Relaxed surfaces of Ni3SeO6 (R3)

Miller indices refer to the conventional cell with roughly a = 5.0 Å, c = 13.3 Å. A slab's termination, or an adsorbate's site, needn't be the most stable one. Unless it was free, the lattice is the bulk crystal's, which may come from another functional.

A (0001) slab (12 Ni, 24 O and 4 Se atoms), relaxed in r2SCAN+U with the first 20 atoms held:
40
Lattice="5.0078 0 0 -2.5039 4.3369 0 0 0 31.2973" pbc="T T F"
Ni 0 2.891 11.477
O 1.625 0.185 12.331
O 4.035 1.315 12.331
O 1.851 2.837 12.331
Se 2.504 1.446 13.257
Ni 0 0 13.595
O 3.199 0.192 14.441
O 1.071 1.47 14.441
O 3.242 2.675 14.441
Ni 0 2.891 15.334
Ni 2.504 1.446 15.964
O -0.653 1.391 16.817
O 1.625 3.076 16.817
O -0.973 4.207 16.817
Se 0 0 17.744
Ni 0 2.891 18.082
O 3.575 0.025 18.928
O 0.738 1.229 18.928
O 3.199 3.083 18.928
Ni 2.504 1.446 19.82
Ni 0 0 7.432
O -0.828 1.651 7.813
O 1.488 2.794 7.813
O -0.66 4.228 7.813
Se 0 2.891 8.798
Ni 2.504 1.446 8.972
O 0.72 1.635 9.932
O -1.448 2.896 9.932
O 0.728 4.143 9.932
Ni 0 0 10.882
Ni 0 0 20.468
O -0.852 1.623 21.304
O 1.525 2.788 21.304
O -0.673 4.263 21.304
Se 0 2.891 22.314
Ni 2.504 1.446 22.485
O 0.757 1.652 23.399
O -1.452 2.855 23.399
O 0.694 4.167 23.399
Ni 0 0 23.791

A (2-1-13) slab (30 Ni, 60 O and 10 Se atoms), relaxed in r2SCAN+U with the first 32 atoms held:
100
Lattice="8.6738 0 0 -2.8913 10.2765 0 0 0 24.748" pbc="T T F"
O 2.916 1.547 10.524
O 1.47 6.685 10.524
Se 1.446 4.953 11.199
Se 0 10.092 11.199
Ni 5.783 0.11 11.363
Ni 4.337 5.248 11.363
O 1.315 3.398 12.084
O -0.13 8.536 12.084
Ni 0 1.628 12.21
O 4.521 3.352 12.166
Ni -1.446 6.766 12.21
O 3.076 8.49 12.166
O 1.638 0.51 12.382
O 4.12 0.489 12.42
O 7.174 3.242 12.363
O 0.192 5.648 12.382
O 2.675 5.627 12.42
O 5.728 8.38 12.363
Ni 2.891 2.178 12.517
Ni 1.446 7.317 12.517
O 7.253 0.327 12.71
O 5.807 5.465 12.71
Se 5.783 3.733 13.385
Se 4.337 8.872 13.385
Ni 0 4.028 13.549
Ni -1.446 9.166 13.549
O 5.652 2.178 14.271
O 4.207 7.316 14.271
Ni 4.337 0.408 14.397
O 0.185 2.132 14.353
Ni 2.891 5.546 14.397
O -1.261 7.27 14.353
Ni 5.562 2.451 7.456
Ni 4.116 7.589 7.456
O 2.732 0.291 7.788
O 1.286 5.43 7.788
O 5.929 0.591 7.854
O 1.492 3.067 7.906
O 4.483 5.73 7.854
O 0.047 8.205 7.906
O -0.028 0.414 7.981
O -1.474 5.552 7.981
Ni 0 4.108 8.065
Ni 2.811 4.377 8.132
Ni -1.445 9.246 8.065
Ni 1.365 9.516 8.132
O 7.3 2.699 8.202
O 4.002 2.964 8.186
O 5.854 7.837 8.202
O 2.557 8.102 8.186
Se 7.314 0.93 9.013
Ni 1.549 1.422 9.025
Se 5.868 6.068 9.013
Ni 0.104 6.56 9.025
O 0.126 4.596 10.033
O 5.7 4.579 9.953
O -1.32 9.734 10.033
O 4.254 9.717 9.953
Ni 4.371 2.836 10.087
Ni 2.925 7.974 10.087
O -0.153 1.715 10.177
O 6.045 1.723 10.198
O 2.82 4.439 10.171
O -1.599 6.854 10.177
O 4.599 6.861 10.198
O 1.375 9.578 10.171
Ni 7.253 3.346 10.358
Ni 5.807 8.485 10.358
O 2.856 1.993 14.559
O 4.535 4.437 14.567
O 7.013 4.417 14.579
O 1.41 7.132 14.559
O 3.089 9.575 14.567
O 5.568 9.556 14.579
Ni 7.254 0.976 14.66
Ni 5.808 6.115 14.66
O 1.491 4.239 14.849
O 0.046 9.377 14.849
Se 1.426 2.47 15.674
Ni 4.276 2.838 15.721
Se -0.019 7.608 15.674
Ni 2.83 7.976 15.721
O 1.343 0.903 16.473
Ni 7.273 4.402 16.52
O -0.103 6.041 16.473
Ni 5.828 9.54 16.52
O 4.553 0.948 16.607
O 3.107 6.086 16.607
O 7.231 0.772 16.678
Ni 1.477 4.849 16.736
O 5.786 5.911 16.677
Ni 0.031 9.987 16.736
O 2.648 3.174 16.796
O 0.199 3.283 16.765
O 1.202 8.312 16.796
O -1.246 8.421 16.765
O 5.882 3.03 17.146
O 4.436 8.169 17.146
Se 5.943 1.374 17.576
Se 4.497 6.513 17.577

A (10-17) slab (36 Ni, 72 O and 12 Se atoms, net moment 0.4 μB), relaxed in r2SCAN+U with the first 52 atoms held:
120
Lattice="5.0078 0 0 0 22.139 0 0 0 26.9776" pbc="T T F"
O 4.129 5.978 11.198
O 1.625 17.047 11.198
Se 2.504 9.165 11.598
Se 0 20.235 11.598
O 3.242 1.416 11.775
O 0.738 12.486 11.775
O 1.851 7.517 11.881
Ni 0 10.623 11.875
O 4.355 18.587 11.881
Ni 2.504 21.693 11.875
O 1.071 2.517 12.264
O 3.575 13.587 12.264
O 4.035 8.908 12.498
O 1.531 19.978 12.498
Ni 2.504 5.545 12.629
Ni 0 7.122 12.639
Ni 0 16.614 12.629
Ni 2.504 18.191 12.639
O 3.199 3.686 12.782
O 0.695 14.755 12.782
O 1.625 9.942 12.956
O 4.129 21.012 12.956
Se 2.504 2.06 13.355
Se 0 13.13 13.355
O 0.738 5.381 13.533
O 3.242 16.451 13.533
O 1.851 0.413 13.639
Ni 0 3.518 13.633
O 4.355 11.482 13.639
Ni 2.504 14.588 13.633
O 3.575 6.482 14.022
O 1.071 17.552 14.022
O 4.035 1.804 14.256
O 1.531 12.873 14.256
Ni 0 0.017 14.397
Ni 0 9.509 14.387
Ni 2.504 11.086 14.397
Ni 2.504 20.579 14.387
O 0.695 7.65 14.54
O 3.199 18.72 14.54
O 1.625 2.837 14.714
O 4.129 13.907 14.714
Se 0 6.025 15.113
Se 2.504 17.094 15.113
O 3.242 9.346 15.291
O 0.738 20.415 15.291
O 4.355 4.377 15.397
Ni 2.504 7.483 15.391
O 1.851 15.447 15.397
Ni 0 18.553 15.391
O 1.071 10.447 15.779
O 3.575 21.516 15.779
O 1.095 1.35 7.06
O 3.19 2.635 7.476
Ni 2.506 4.366 7.81
Se 2.345 1.132 8.156
O 0.684 4.383 8.236
Ni 4.939 2.542 8.35
O 1.931 21.539 8.395
O 4 0.819 8.832
O 3.525 5.6 8.773
O 1.091 16.514 8.764
O 0.73 6.739 9.231
O 3.223 17.845 9.214
Ni 0.081 21.345 9.15
Ni 2.53 19.639 9.267
O 1.605 1.921 9.515
Ni 0.005 8.427 9.608
Se 4.993 5.177 9.75
Se 2.363 16.253 9.838
O 0.707 19.56 9.916
O 3.211 8.458 10.046
O 4.309 3.475 10.092
Ni 4.963 17.661 10.065
Ni 2.493 6.605 10.168
O 1.92 14.516 10.153
O 1.057 9.632 10.55
O 3.591 20.699 10.478
O 4.063 15.962 10.64
O 1.499 4.884 10.704
Ni 5.002 1.6 10.919
Ni 2.499 3.162 10.906
Ni 0.092 14.309 10.937
O 0.698 21.846 10.993
O 3.223 10.805 11.059
Ni 2.521 12.564 11.051
O 1.501 5.723 15.992
O 4.054 16.827 15.955
Ni 4.767 2.262 16.128
Ni 2.497 3.942 16.12
Ni 2.49 13.494 16.204
Ni 0.009 15.044 16.171
O 0.731 0.581 16.309
O 3.229 11.634 16.288
O 1.629 17.87 16.448
O 4.152 6.788 16.461
Se 2.514 10.026 16.864
O 3.139 2.374 17.039
Se 0.013 21.083 16.953
O 0.72 13.352 17.069
Ni 2.575 0.429 17.187
O 1.853 8.407 17.18
O 4.354 19.362 17.174
Ni 0.011 11.466 17.28
Ni 0.007 8.129 17.493
O 3.546 14.514 17.51
O 4.016 9.718 17.762
Ni 4.76 17.39 17.828
O 1.537 20.785 17.764
Ni 2.49 19.039 17.86
O 0.697 15.693 18.053
O 1.707 10.809 18.239
O 4.15 21.804 18.199
Se 4.957 14.091 18.703
O 3.121 17.451 18.76
O 4.343 12.408 18.946
Ni 2.528 15.579 18.93
Ni 2.483 12.236 19.282
O 1.493 13.827 19.535
O 4.1 14.824 19.948
